Relaxed structures from a DFT study of gaseous MoO2(Me-amd); name: (N,N'-dimethylacetamidinato)dioxomolybdenum

They can include metastable forms and fragments. An ion may have rearranged or come apart. Learned potentials proposed many of the starting structures.

The neutral form of Mo(O)2(Me-amd) (4 C, 9 H, 1 Mo, 2 N and 2 O atoms, doublet), relaxed in ωB97X-D3(BJ):
18
pbc="F F F"
Mo 0.544 1.888 1.099
O -0.66 3.077 1.117
O 1.998 2.241 1.888
C 0.925 0.918 -2.073
N 0.647 0.764 -0.662
C 0.022 -0.275 -0.119
C -0.468 -1.475 -0.873
N -0.154 -0.083 1.185
C -0.872 -0.986 2.058
H 1.412 1.889 -2.23
H 1.612 0.136 -2.44
H 0.006 0.898 -2.683
H -1.525 -1.322 -1.144
H 0.106 -1.627 -1.795
H -0.405 -2.378 -0.251
H -1.912 -1.147 1.725
H -0.904 -0.551 3.065
H -0.37 -1.965 2.132

The cation of Mo(O)2(Me-amd) (4 C, 9 H, 1 Mo, 2 N and 2 O atoms, charge +1, singlet), relaxed in ωB97X-D3(BJ):
18
pbc="F F F"
Mo -0.284 0.471 2.08
O 0.804 0.256 3.301
O -1.644 1.123 2.748
C -0.896 -2.298 0.382
N -0.463 -0.93 0.658
C 0.04 -0.068 -0.245
C 0.237 -0.37 -1.692
N 0.345 1.129 0.297
C 0.901 2.256 -0.445
H -1.706 -2.307 -0.361
H -0.052 -2.908 0.029
H -1.275 -2.736 1.313
H -0.435 0.271 -2.285
H 1.27 -0.127 -1.981
H 0.029 -1.42 -1.923
H 0.238 2.538 -1.276
H 0.993 3.112 0.233
H 1.9 2.008 -0.834

The anion of Mo(O)2(Me-amd) (4 C, 9 H, 1 Mo, 2 N and 2 O atoms, charge -1, singlet), relaxed in ωB97X-D3(BJ):
18
pbc="F F F"
Mo 0.359 1.81 0.985
O -1.235 2.319 0.524
O 1.435 2.796 1.912
C 1.138 0.797 -2.003
N 1.08 0.578 -0.578
C 0.274 -0.347 -0.042
C -0.7 -1.18 -0.842
N 0.269 -0.281 1.295
C -0.632 -1.081 2.087
H 1.813 1.644 -2.194
H 1.537 -0.084 -2.545
H 0.154 1.057 -2.439
H -1.64 -0.615 -0.954
H -0.309 -1.402 -1.845
H -0.926 -2.128 -0.332
H -1.696 -0.912 1.834
H -0.501 -0.805 3.144
H -0.42 -2.166 1.992
